Relaxed point defects in La3BiO6 (R-3)

Each is one defect in a periodic cell, named by the atoms that it adds and removes. Nearby atoms may have rearranged, and its site needn't be the most stable one. Unless it was free, the lattice is the bulk crystal's, which may come from another functional.

One interstitial O atom (Bi6La18O37), loosely relaxed in r2SCAN:
61
Lattice="5.1265 -8.8793 0 -5.1265 -8.8793 0 0 0 -11.9497" pbc="T T T"
O -1.189 -13.354 -11.057
O 1.911 -12.117 -11.054
O -0.708 -10.057 -11.058
O 3.376 -8.658 -10.909
O -4.065 -7.481 -10.901
O 0.68 -1.624 -10.904
La 0.924 -8.257 -10.447
La -2.481 -5.551 -10.447
La 1.569 -3.951 -10.447
Bi 0.002 -11.839 -9.92
O -1.194 -7.389 -9.552
O 1.859 -6.222 -9.538
O -0.664 -4.159 -9.544
La -0.89 -15.609 -9.39
La 3.707 -10.727 -9.397
La -2.818 -9.183 -9.395
O 0.903 -14.127 -8.838
O -2.423 -11.476 -8.837
O 1.527 -9.92 -8.835
O -0.001 -0.001 -8.598
Bi 0.002 -5.919 -7.914
O -0.894 -15.705 -6.991
O 3.792 -10.68 -6.995
O -2.901 -9.135 -6.993
O 1.092 -4.548 -6.454
La 0.988 -14.204 -6.448
La -2.535 -11.515 -6.444
La 1.55 -9.805 -6.444
O 0.648 -7.55 -6.45
O -1.735 -5.662 -6.448
Bi 0 -0.001 -6.377
O -1.098 -13.224 -5.45
O 1.749 -12.105 -5.46
O -0.649 -10.2 -5.459
La -1.559 -7.931 -5.426
La 2.523 -6.268 -5.422
La -0.963 -3.562 -5.425
O 2.843 -8.612 -4.804
O -3.75 -7.043 -4.808
O 0.912 -2.113 -4.807
Bi 0.005 -11.84 -3.995
O -1.34 -7.731 -3.06
O 2.24 -6.176 -3.055
O -0.897 -3.85 -3.059
La 2.543 -8.516 -2.504
La -3.517 -6.828 -2.51
La 0.977 -2.422 -2.509
O 0.704 -13.513 -2.343
O -1.799 -11.612 -2.349
O 1.1 -10.39 -2.327
Bi 0.003 -5.92 -1.968
O -0.622 -16.197 -1.472
O 4.091 -10.2 -1.476
O -3.457 -9.119 -1.461
La -1.515 -13.845 -1.419
La 2.497 -12.147 -1.424
La -0.983 -9.53 -1.421
O 0.716 -7.801 -0.852
O -1.994 -5.6 -0.853
O 1.275 -4.353 -0.851
Bi 5.124 -8.881 -0.145
